Relaxed structures: Pnma YScO3(100) on P-43m Cu3VS4(110)

1 cell of YScO3(100) on 1 of Cu3VS4(110), with [001] along [001]; the film is strained by −1.4% and −4.2% in the plane and +2.2% along its normal. The learned potential PET-MAD placed the film on the substrate, for up to three pairs of terminations. DFT then relaxed up to 6 Å on each side of the interface, with the rest of the substrate held and the rest of the film rigid, and the same atoms of each slab alone.

The interface (18 Cu, 42 O, 24 S, 14 Sc, 6 V and 14 Y atoms), relaxed in r2SCAN+rVV10:
118
Lattice="5.3421 0 0 0 7.5549 0 0 0 57.6" pbc="T T F"
S 3.956 0.12 7.116
Cu 2.902 1.986 7.478
Cu 0 0.023 8.927
S 1.426 5.793 8.888
V 2.669 7.538 8.922
S 1.362 1.861 9.01
S 3.94 7.523 10.727
Cu 2.628 5.657 10.816
Cu 2.695 1.869 10.854
S 3.943 3.78 10.932
S 1.397 1.975 12.731
Cu 0 3.777 12.731
V 2.671 3.777 12.731
S 1.397 5.58 12.731
S 3.945 3.777 14.533
Cu 2.671 1.889 14.619
Cu 2.671 5.666 14.619
S 3.945 0 14.706
Cu 0 0 16.508
V 2.671 0 16.508
S 1.397 1.802 16.508
S 1.397 5.753 16.508
S 3.945 0 18.31
Cu 2.671 1.889 18.397
Cu 2.671 5.666 18.397
S 3.945 3.777 18.483
S 1.397 1.975 20.286
Cu 0 3.777 20.286
V 2.671 3.777 20.286
S 1.397 5.58 20.286
S 3.945 3.777 22.088
Cu 2.671 1.889 22.174
Cu 2.671 5.666 22.174
S 3.945 0 22.261
S 1.39 5.746 24.045
S 1.389 1.794 24.061
Cu 5.336 7.549 24.064
V 2.665 7.55 24.058
Cu 2.692 5.63 25.905
S 3.934 7.539 25.862
Cu 2.631 1.861 25.973
S 3.939 3.734 26.045
S 1.335 5.567 27.731
Cu 5.32 3.735 27.842
V 2.642 3.768 27.825
S 1.428 1.996 27.889
S 3.896 3.867 29.689
Cu 2.265 5.464 29.689
O 1.447 1.468 31.378
O 1.453 5.687 31.35
O 4.215 7.321 31.774
Y 2.18 3.485 31.972
Sc 5.008 1.556 32.206
Sc 4.97 5.535 32.238
O 0.091 3.552 32.485
Y 2.232 7.383 32.588
O 3.278 2.118 33.369
O 3.277 4.946 33.358
O 0.526 1.187 34.031
O 0.531 5.921 34.014
Y 4.769 3.536 34.684
O 2.932 7.325 34.787
Sc 2.229 1.651 35.137
Sc 2.235 5.44 35.112
O 1.521 3.548 35.415
Y 4.982 7.321 35.548
O 3.896 2.143 36.247
O 3.901 4.954 36.237
O 1.231 1.181 36.931
O 1.231 5.915 36.931
Y 2.294 3.548 37.621
O 4.178 7.325 37.691
Sc 4.88 1.66 38.034
Sc 4.88 5.436 38.034
O 0.24 3.548 38.377
Y 2.124 7.326 38.447
O 3.188 2.139 39.138
O 3.187 4.957 39.138
O 0.518 1.18 39.85
O 0.515 5.913 39.851
Y 4.795 3.549 40.54
O 2.912 7.325 40.611
Sc 2.21 1.659 40.954
Sc 2.209 5.437 40.953
O 1.507 3.548 41.297
Y 4.966 7.325 41.367
O 3.902 2.139 42.057
O 3.902 4.957 42.058
O 1.231 1.181 42.77
O 1.231 5.915 42.77
Y 2.294 3.548 43.46
O 4.178 7.325 43.53
Sc 4.88 1.66 43.873
Sc 4.88 5.436 43.873
O 0.24 3.548 44.216
Y 2.124 7.326 44.286
O 3.188 2.139 44.977
O 3.187 4.957 44.977
O 0.523 1.171 45.652
O 0.521 5.923 45.653
Y 4.778 3.55 46.351
O 2.892 7.326 46.506
Sc 2.175 1.676 46.787
Sc 2.174 5.421 46.786
O 1.473 3.549 47.16
Y 5.004 7.326 47.214
O 3.892 2.127 47.854
O 3.892 4.969 47.855
O 1.125 1.175 48.521
O 1.125 5.921 48.522
Y 2.149 3.551 49.416
O 4.405 7.328 49.51
Sc 4.727 1.785 49.635
Sc 4.725 5.313 49.637
Y 2.277 7.327 49.887
O 0.155 3.55 50.159
O 2.935 1.812 50.526
O 2.936 5.285 50.528

The strained slab of Pnma YScO3(100) alone (42 O, 14 Sc and 14 Y atoms), relaxed in r2SCAN+rVV10:
70
Lattice="5.3421 0 0 0 7.5549 0 0 0 33.6" pbc="T T F"
O 1.462 1.505 7.226
O 1.462 5.591 7.23
O 4.242 7.324 7.598
Y 2.123 3.547 7.854
Sc 5.016 1.531 8.111
Sc 5.015 5.561 8.113
O 5.326 3.546 8.227
Y 2.249 7.328 8.347
O 3.276 2.137 9.224
O 3.276 4.951 9.226
O 0.514 1.187 9.893
O 0.509 5.897 9.899
Y 4.742 3.546 10.533
O 2.93 7.322 10.599
Sc 2.229 1.641 10.967
Sc 2.228 5.449 10.966
O 1.511 3.544 11.236
Y 4.968 7.323 11.407
O 3.885 2.14 12.093
O 3.883 4.947 12.095
O 1.218 1.177 12.779
O 1.217 5.912 12.779
Y 2.28 3.545 13.469
O 4.164 7.322 13.539
Sc 4.866 1.657 13.882
Sc 4.867 5.433 13.882
O 0.227 3.545 14.226
Y 2.11 7.323 14.296
O 3.175 2.136 14.986
O 3.174 4.954 14.986
O 0.504 1.177 15.698
O 0.501 5.91 15.699
Y 4.782 3.546 16.388
O 2.898 7.322 16.459
Sc 2.196 1.656 16.802
Sc 2.196 5.434 16.801
O 1.493 3.545 17.145
Y 4.952 7.322 17.215
O 3.888 2.136 17.905
O 3.888 4.954 17.906
O 1.218 1.177 18.618
O 1.217 5.912 18.618
Y 2.28 3.545 19.308
O 4.164 7.322 19.378
Sc 4.866 1.657 19.721
Sc 4.867 5.433 19.721
O 0.227 3.545 20.064
Y 2.11 7.323 20.134
O 3.175 2.136 20.825
O 3.174 4.954 20.825
O 0.51 1.168 21.5
O 0.508 5.92 21.501
Y 4.765 3.546 22.198
O 2.878 7.323 22.354
Sc 2.161 1.672 22.635
Sc 2.161 5.417 22.634
O 1.46 3.546 23.008
Y 4.99 7.323 23.062
O 3.879 2.124 23.702
O 3.878 4.966 23.703
O 1.112 1.171 24.369
O 1.111 5.918 24.37
Y 2.135 3.547 25.264
O 4.392 7.325 25.358
Sc 4.713 1.782 25.483
Sc 4.712 5.31 25.485
Y 2.264 7.324 25.735
O 0.141 3.547 26.007
O 2.921 1.809 26.374
O 2.922 5.282 26.376
